Relaxed structures from a DFT study of the In vacancy at the perfect screw dislocation in InP (F-43m)

They can include metastable forms and reference structures, such as a clean host or a free molecule. Learned potentials proposed many of the starting structures, and made any amorphous part.

The defect in the dipole's cell (In287P288, charge +1), relaxed in r2SCAN:
575
Lattice="22.1075 -20.4519 2.0873 21.4886 20.4519 -2.0897 0 0 16.707" pbc="T T T"
In 31.329 10.666 -1.051
P 14.396 9.732 -0.785
P 28.917 9.842 -0.806
In 14.393 7.172 -0.691
P 26.536 6.438 -0.57
P 21.656 9.81 -0.565
In 16.805 10.599 -0.632
In 24.069 10.677 -0.61
P 16.798 13.158 -0.606
In 26.47 14.096 -0.646
P 19.264 6.385 -0.526
In 21.673 7.255 -0.502
P 24.055 13.234 -0.548
In 19.207 14.027 -0.518
In 19.305 3.834 -0.351
P 19.175 16.581 -0.362
P 24.26 3.03 -0.253
In 26.703 3.9 -0.301
In 21.578 17.46 -0.34
In 17.111 0.418 -0.027
In 42.34 0.418 0.02
In 24.245 0.484 0.037
P 21.478 20.006 -0.04
P 14.779 -0.521 0.054
In 6.015 0.493 0.098
In 21.902 -2.961 0.307
P 26.751 -3.789 0.439
In 14.704 -3.063 0.414
P 5.913 3.034 0.41
In 37.405 3.763 0.393
In 29.163 -2.945 0.532
P 35.001 2.848 0.539
P 12.352 -4.034 0.732
In 8.324 3.846 0.678
In 12.29 -6.551 0.807
P 8.328 6.415 0.788
P 31.617 -7.216 0.879
In 32.576 7.285 0.895
P 10.746 9.782 1.03
P 32.565 9.831 0.996
In 10.745 7.212 1.14
P 9.841 -7.232 1.164
In 34.007 -6.351 1.239
P 30.19 6.416 1.209
P 33.932 -3.738 1.343
In 13.165 10.605 1.257
In 27.716 10.67 1.327
P 13.24 2.897 1.388
P 15.621 6.347 1.433
P 27.705 13.239 1.406
P 11.155 -0.608 1.522
In 30.658 3.891 1.534
In 18.031 7.21 1.543
In 25.303 7.283 1.514
P 18.021 9.769 1.472
P 25.291 9.838 1.468
In 20.431 10.636 1.524
In 15.573 14.019 1.462
P 4.947 -3.795 1.631
In 36.381 -3.004 1.631
In 7.343 -2.877 1.553
In 15.638 3.787 1.599
P 22.894 6.412 1.593
P 20.416 13.193 1.569
In 22.826 14.061 1.559
P 22.788 16.614 1.729
P 20.535 2.979 1.765
P 28.096 3.106 1.787
In 22.94 3.859 1.77
P 36.125 -0.464 2.001
In 13.464 0.387 2.011
P 18.217 -0.454 2.128
P 25.514 -0.361 2.146
In 2.373 0.448 2.07
In 20.607 0.434 2.09
In 38.6 0.39 2.089
In 27.903 0.581 2.134
P 7.237 -0.356 2.163
P 20.785 -17.485 2.39
In 23.193 -16.604 2.403
P 23.141 -3.806 2.417
In 18.29 -3.004 2.395
P 15.892 -3.88 2.527
In 25.544 -2.914 2.491
P 38.592 2.931 2.472
In 4.711 3.872 2.515
P 23.174 -14.048 2.556
In 18.329 -13.25 2.582
In 25.583 -13.18 2.643
In 20.739 -9.812 2.611
P 20.74 -7.25 2.564
In 23.146 -6.369 2.582
In 33.407 3.777 2.57
P 15.919 -14.127 2.674
P 18.33 -10.689 2.656
P 25.583 -10.616 2.676
P 27.989 -7.179 2.74
In 15.9 -6.434 2.66
P 30.389 -3.757 2.747
In 11.038 -3.018 2.693
In 27.989 -9.745 2.825
P 9.556 3.127 2.839
In 13.501 -9.836 2.863
P 13.497 -7.285 2.909
In 30.407 -6.348 2.927
P 33.79 6.335 2.897
In 9.484 0.59 3.086
In 31.331 10.654 3.136
P 35.27 -7.28 3.298
In 8.629 -6.336 3.305
P 11.986 6.351 3.279
In 11.992 3.777 3.399
In 28.98 7.18 3.354
P 14.379 9.775 3.387
P 28.934 9.763 3.376
P 8.663 -3.761 3.505
In 32.713 -2.96 3.516
In 14.394 7.207 3.485
In 16.796 10.616 3.541
In 26.465 14.081 3.521
P 19.251 6.363 3.649
P 26.531 6.427 3.588
P 21.649 9.797 3.611
In 24.06 10.664 3.567
P 16.782 13.178 3.562
P 24.051 13.221 3.627
P 37.652 -3.873 3.678
P 16.871 2.927 3.735
In 21.658 7.24 3.668
In 19.195 14.039 3.658
In 3.704 -2.958 3.765
In 40.061 -3.01 3.816
In 19.281 3.807 3.82
In 26.6 3.881 3.752
P 19.156 16.596 3.811
In 21.563 17.472 3.838
P 24.183 3.011 3.862
P 39.952 -0.461 4.084
P 3.532 -0.423 4.147
In 42.357 0.419 4.14
P 30.991 0.907 4.121
P 21.448 20.019 4.134
P 21.836 -0.434 4.18
In 16.904 0.389 4.152
In 5.905 0.452 4.238
In 24.213 0.467 4.169
In 35 0.481 4.209
P 14.465 -0.483 4.255
P 29.145 -0.309 4.279
P 24.415 -17.456 4.469
In 19.531 -16.651 4.495
P 19.505 -3.866 4.491
In 21.901 -2.983 4.479
In 21.949 -13.214 4.648
In 19.519 -6.422 4.647
P 26.771 -3.751 4.634
In 14.633 -3.03 4.589
P 5.942 3.016 4.588
P 34.765 2.997 4.646
In 37.264 3.793 4.552
P 19.537 -14.092 4.658
P 26.798 -14.023 4.736
P 21.952 -10.651 4.701
In 24.363 -9.775 4.75
P 17.116 -7.297 4.732
P 24.367 -7.209 4.69
In 14.702 -13.279 4.796
In 17.115 -9.853 4.757
In 26.776 -6.329 4.8
In 29.191 -2.907 4.793
In 29.207 -13.172 4.929
P 14.712 -10.725 4.904
P 29.207 -10.612 4.928
P 12.193 -3.778 4.883
P 32.596 -0.427 4.868
In 8.326 3.962 4.901
In 12.227 -6.374 4.978
P 8.316 6.497 4.978
In 32.518 7.133 5.023
P 31.625 -7.238 5.055
In 31.628 -9.806 5.165
P 32.527 9.713 5.168
P 10.749 9.797 5.209
P 30.183 6.051 5.327
In 10.755 7.23 5.315
P 9.831 -7.229 5.351
In 34.059 -6.492 5.376
P 34.095 -3.941 5.445
In 13.164 10.623 5.457
In 27.703 10.655 5.468
P 13.222 2.831 5.598
In 30.128 3.333 5.626
P 15.612 6.323 5.599
P 18.015 9.764 5.638
P 25.283 9.816 5.638
P 27.684 13.218 5.576
In 15.57 14.02 5.645
In 7.364 -2.928 5.704
In 18.022 7.201 5.715
In 25.29 7.257 5.675
In 20.426 10.635 5.695
P 20.416 13.195 5.737
In 22.828 14.068 5.729
P 4.952 -3.814 5.8
In 36.471 -3.01 5.775
In 15.623 3.756 5.782
P 22.881 6.402 5.763
P 27.649 2.935 5.899
P 20.523 2.969 5.932
In 22.928 3.85 5.927
P 22.798 16.625 5.894
In 9.461 0.549 6.04
P 36.437 -0.462 6.088
P 18.209 -0.476 6.221
In 20.595 0.421 6.221
In 38.811 0.422 6.211
P 25.336 -0.454 6.305
P 7.119 -0.42 6.291
In 2.36 0.45 6.276
In 27.703 0.414 6.279
In 13.359 0.346 6.441
P 20.776 -17.489 6.546
In 23.184 -16.612 6.566
P 23.092 -3.851 6.601
In 18.264 -3.023 6.551
P 38.588 2.951 6.577
P 23.172 -14.055 6.726
P 20.72 -7.271 6.746
P 15.869 -3.913 6.657
In 25.487 -2.982 6.682
In 4.707 3.87 6.663
In 18.314 -13.257 6.764
In 25.58 -13.184 6.817
P 18.317 -10.697 6.839
P 25.575 -10.625 6.85
In 20.727 -9.829 6.79
In 15.877 -6.471 6.817
In 23.125 -6.404 6.763
P 15.896 -14.11 6.872
P 27.98 -7.212 6.913
P 30.415 -3.825 6.936
In 13.456 -9.893 6.996
In 27.986 -9.775 6.995
P 13.465 -7.329 7.003
P 9.547 2.986 6.969
In 33.729 3.806 6.976
In 30.396 -6.39 7.105
In 11.039 -3.13 7.124
P 32.9 -0.603 7.113
P 33.751 6.361 7.105
In 31.314 10.61 7.29
In 28.955 7.132 7.405
P 35.258 -7.261 7.527
In 8.603 -6.363 7.491
In 32.833 -3.126 7.483
P 11.973 6.343 7.451
P 28.919 9.722 7.493
P 11.153 -0.614 7.611
In 11.947 3.775 7.552
P 14.392 9.737 7.551
P 8.61 -3.804 7.718
P 26.514 6.393 7.748
In 14.394 7.175 7.656
In 16.801 10.603 7.716
In 24.062 10.671 7.732
P 16.791 13.165 7.733
In 26.465 14.093 7.691
P 31.398 2.954 7.752
P 19.257 6.379 7.824
In 21.665 7.248 7.844
P 21.65 9.806 7.786
P 24.049 13.231 7.802
In 19.2 14.032 7.832
P 37.648 -3.872 7.876
In 3.716 -2.944 7.93
P 16.898 2.938 7.916
In 40.055 -3.006 8.004
In 19.296 3.827 7.992
In 26.497 3.852 7.996
P 19.171 16.589 7.982
In 21.576 17.466 8.01
In 35.14 0.376 8.147
P 24.1 2.986 8.056
P 39.955 -0.458 8.3
P 3.612 -0.404 8.321
In 17.106 0.408 8.321
In 42.351 0.423 8.338
P 21.474 20.014 8.295
P 14.775 -0.533 8.405
P 21.759 -0.443 8.367
P 28.909 -0.431 8.394
In 24.145 0.445 8.36
In 6.015 0.492 8.451
P 24.408 -17.452 8.638
In 19.527 -16.634 8.643
P 19.466 -3.868 8.665
In 21.865 -2.99 8.655
In 31.244 0.535 8.672
P 19.544 -14.085 8.831
In 21.955 -13.219 8.82
In 19.496 -6.424 8.823
P 26.737 -3.82 8.805
In 14.694 -3.077 8.764
P 5.913 3.032 8.761
In 37.419 3.769 8.753
P 26.799 -14.023 8.911
P 21.949 -10.662 8.877
In 17.095 -9.85 8.935
In 24.357 -9.795 8.929
P 17.089 -7.291 8.911
P 24.349 -7.237 8.867
In 29.142 -2.938 8.931
P 35.019 2.86 8.92
In 14.68 -13.25 8.99
In 26.757 -6.375 8.977
In 8.325 3.841 9.031
In 29.202 -13.155 9.139
P 14.678 -10.69 9.086
P 29.208 -10.598 9.117
P 12.343 -4.055 9.084
P 8.327 6.41 9.141
P 31.628 -7.23 9.242
In 12.276 -6.576 9.156
In 32.554 7.243 9.246
In 31.635 -9.801 9.351
P 10.748 9.77 9.386
P 32.549 9.8 9.358
P 9.831 -7.278 9.514
In 10.745 7.203 9.495
In 34.03 -6.39 9.59
P 30.117 6.5 9.574
In 13.172 10.579 9.61
In 27.714 10.653 9.61
P 34.009 -3.799 9.685
P 13.246 2.894 9.744
In 30.112 3.986 9.73
P 27.704 13.226 9.729
P 15.622 6.347 9.784
In 25.299 7.273 9.84
P 18.017 9.77 9.823
P 25.29 9.828 9.803
In 15.579 14.001 9.818
In 7.338 -2.882 9.905
P 11.157 -0.613 9.875
P 22.888 6.405 9.939
In 18.034 7.209 9.898
In 20.43 10.636 9.877
P 20.409 13.195 9.922
In 22.821 14.062 9.91
P 4.94 -3.797 9.98
In 36.443 -3.028 9.972
In 15.646 3.786 9.957
P 20.499 2.968 10.123
P 27.749 3.012 10.065
In 22.893 3.854 10.127
P 22.778 16.617 10.084
P 36.289 -0.482 10.284
In 13.468 0.383 10.364
In 38.721 0.398 10.402
In 2.371 0.452 10.417
In 27.715 0.456 10.445
P 18.197 -0.464 10.485
P 7.231 -0.36 10.518
P 25.345 -0.421 10.482
In 20.584 0.424 10.451
P 20.775 -17.48 10.701
In 23.187 -16.604 10.737
In 18.276 -3.014 10.75
P 23.091 -3.841 10.766
In 25.487 -2.961 10.835
P 38.669 2.935 10.796
P 23.172 -14.049 10.904
In 18.325 -13.252 10.938
P 20.718 -7.267 10.915
In 23.123 -6.396 10.932
P 15.879 -3.89 10.881
In 4.707 3.871 10.863
P 15.915 -14.124 11.032
In 25.581 -13.185 10.993
P 18.32 -10.694 11.007
P 25.581 -10.623 11.028
In 20.729 -9.825 10.962
In 15.888 -6.445 11.013
In 11.038 -3.023 11.043
P 27.995 -7.192 11.095
P 30.451 -3.768 11.101
In 33.799 3.804 11.106
In 13.483 -9.849 11.221
In 27.989 -9.754 11.178
P 9.556 3.122 11.193
P 13.484 -7.297 11.263
In 30.413 -6.347 11.284
P 33.792 6.361 11.271
In 9.481 0.583 11.439
In 31.284 0.605 11.54
In 31.338 10.683 11.484
In 8.627 -6.344 11.644
P 11.986 6.346 11.635
P 35.283 -7.316 11.656
In 28.895 7.336 11.69
P 14.38 9.766 11.75
P 28.91 9.879 11.715
P 31.383 3.139 11.751
In 11.993 3.773 11.754
In 14.396 7.2 11.842
P 8.662 -3.768 11.852
In 32.842 -3.056 11.852
P 26.505 6.448 11.938
In 16.797 10.611 11.899
In 24.07 10.659 11.913
P 16.78 13.173 11.927
In 26.47 14.074 11.856
P 37.675 -3.893 12.038
P 19.26 6.365 12.007
In 21.671 7.236 12.028
P 21.656 9.794 11.962
P 24.054 13.217 11.973
In 19.193 14.038 12.018
In 3.697 -2.958 12.116
P 16.881 2.932 12.101
In 26.509 3.9 12.117
In 40.077 -3.013 12.176
P 24.124 3.009 12.232
In 19.296 3.808 12.199
P 19.15 16.596 12.183
In 21.558 17.472 12.201
P 39.994 -0.463 12.441
P 3.519 -0.421 12.502
P 29.065 -0.341 12.538
In 16.911 0.394 12.517
In 35.323 0.395 12.511
In 42.389 0.423 12.497
In 24.175 0.466 12.541
P 21.44 20.019 12.51
P 14.472 -0.477 12.614
P 21.808 -0.44 12.55
In 5.895 0.452 12.592
P 24.41 -17.453 12.81
In 19.587 -16.64 12.832
P 19.495 -3.868 12.847
In 21.889 -2.987 12.835
In 14.639 -3.023 12.945
P 5.934 3.016 12.939
In 37.478 3.803 12.935
P 19.553 -14.084 13.008
In 21.961 -13.209 13
P 24.353 -7.22 13.039
In 19.516 -6.422 13.001
P 26.74 -3.788 12.963
P 33.026 -0.64 12.956
P 26.795 -14.025 13.088
P 21.952 -10.65 13.053
In 17.12 -9.848 13.111
In 24.361 -9.782 13.102
P 17.114 -7.293 13.086
In 26.761 -6.351 13.145
In 29.133 -2.883 13.053
P 35.086 2.901 13.077
In 14.722 -13.266 13.158
P 12.197 -3.766 13.236
In 29.205 -13.179 13.282
P 14.716 -10.715 13.262
P 29.202 -10.622 13.283
In 12.233 -6.358 13.33
In 8.32 3.959 13.252
P 8.313 6.493 13.332
P 31.628 -7.259 13.409
In 32.572 7.24 13.411
In 31.623 -9.822 13.519
P 32.557 9.801 13.526
P 10.747 9.79 13.566
P 9.836 -7.205 13.701
P 30.132 6.501 13.744
In 10.752 7.224 13.669
In 34.077 -6.58 13.757
P 34.138 -4.059 13.828
In 30.095 3.971 13.813
In 13.166 10.599 13.831
In 27.692 10.699 13.843
P 27.683 13.253 13.933
P 13.224 2.836 13.955
P 15.616 6.325 13.959
In 25.302 7.272 14.048
P 18.021 9.764 13.995
P 25.286 9.829 13.999
In 20.434 10.634 14.049
In 15.569 14.001 14.02
P 4.953 -3.818 14.144
In 7.363 -2.926 14.051
In 15.625 3.759 14.143
P 22.897 6.407 14.131
In 18.027 7.202 14.072
P 20.423 13.193 14.092
In 22.836 14.064 14.081
In 36.491 -3.081 14.152
P 27.743 3.063 14.218
P 22.802 16.621 14.249
P 20.561 2.981 14.316
In 22.977 3.857 14.344
In 9.457 0.549 14.393
P 36.566 -0.535 14.502
In 27.748 0.524 14.536
P 18.228 -0.461 14.589
P 7.114 -0.419 14.642
In 2.354 0.448 14.64
In 20.616 0.434 14.606
In 38.903 0.408 14.601
P 25.397 -0.403 14.653
In 13.361 0.353 14.797
P 20.804 -17.484 14.899
In 23.205 -16.607 14.919
In 18.28 -3.008 14.913
P 15.883 -3.893 15.015
P 23.114 -3.823 14.952
In 25.513 -2.948 15.012
P 38.692 2.936 14.984
In 4.706 3.871 15.02
P 23.18 -14.05 15.081
In 18.347 -13.233 15.117
In 20.743 -9.81 15.144
P 20.732 -7.251 15.099
In 23.137 -6.381 15.113
P 15.94 -14.099 15.223
In 25.586 -13.18 15.172
P 18.335 -10.677 15.192
P 25.576 -10.621 15.204
In 15.897 -6.447 15.174
P 30.392 -3.816 15.224
P 33.013 -0.661 15.186
In 33.847 3.789 15.226
In 27.987 -9.773 15.349
P 27.976 -7.211 15.261
P 9.542 2.986 15.321
In 13.489 -9.844 15.355
P 13.483 -7.289 15.359
In 30.39 -6.382 15.44
P 33.782 6.357 15.449
In 11.044 -3.119 15.478
In 8.608 -6.342 15.843
In 32.814 -3.171 15.782
P 31.405 3.133 15.81
P 11.971 6.343 15.806
P 35.261 -7.291 15.922
In 31.033 0.689 15.92
In 11.941 3.776 15.905
In 28.936 7.291 15.893
P 11.154 -0.604 15.966
P 8.613 -3.786 16.069
P 37.638 -3.893 16.279
In 3.722 -2.95 16.283
P 16.907 2.947 16.274
In 40.041 -3.013 16.381
In 35.188 0.395 16.455
P 39.942 -0.471 16.731
P 3.614 -0.409 16.679
P 21.841 -0.408 16.734
P 28.955 -0.401 16.722
P 24.407 -17.452 17.002
In 19.599 -16.625 17.02
P 19.499 -3.845 17.022
P 19.565 -14.074 17.187
In 21.971 -13.204 17.177
P 21.96 -10.646 17.232
P 24.36 -7.217 17.219
In 19.517 -6.404 17.179
P 26.8 -14.021 17.268
In 14.703 -13.241 17.334
In 17.115 -9.835 17.29
In 24.367 -9.777 17.283
P 17.109 -7.274 17.266
In 26.766 -6.353 17.321
P 14.699 -10.678 17.436
In 29.202 -13.152 17.493
P 29.207 -10.593 17.472
In 31.634 -9.792 17.701
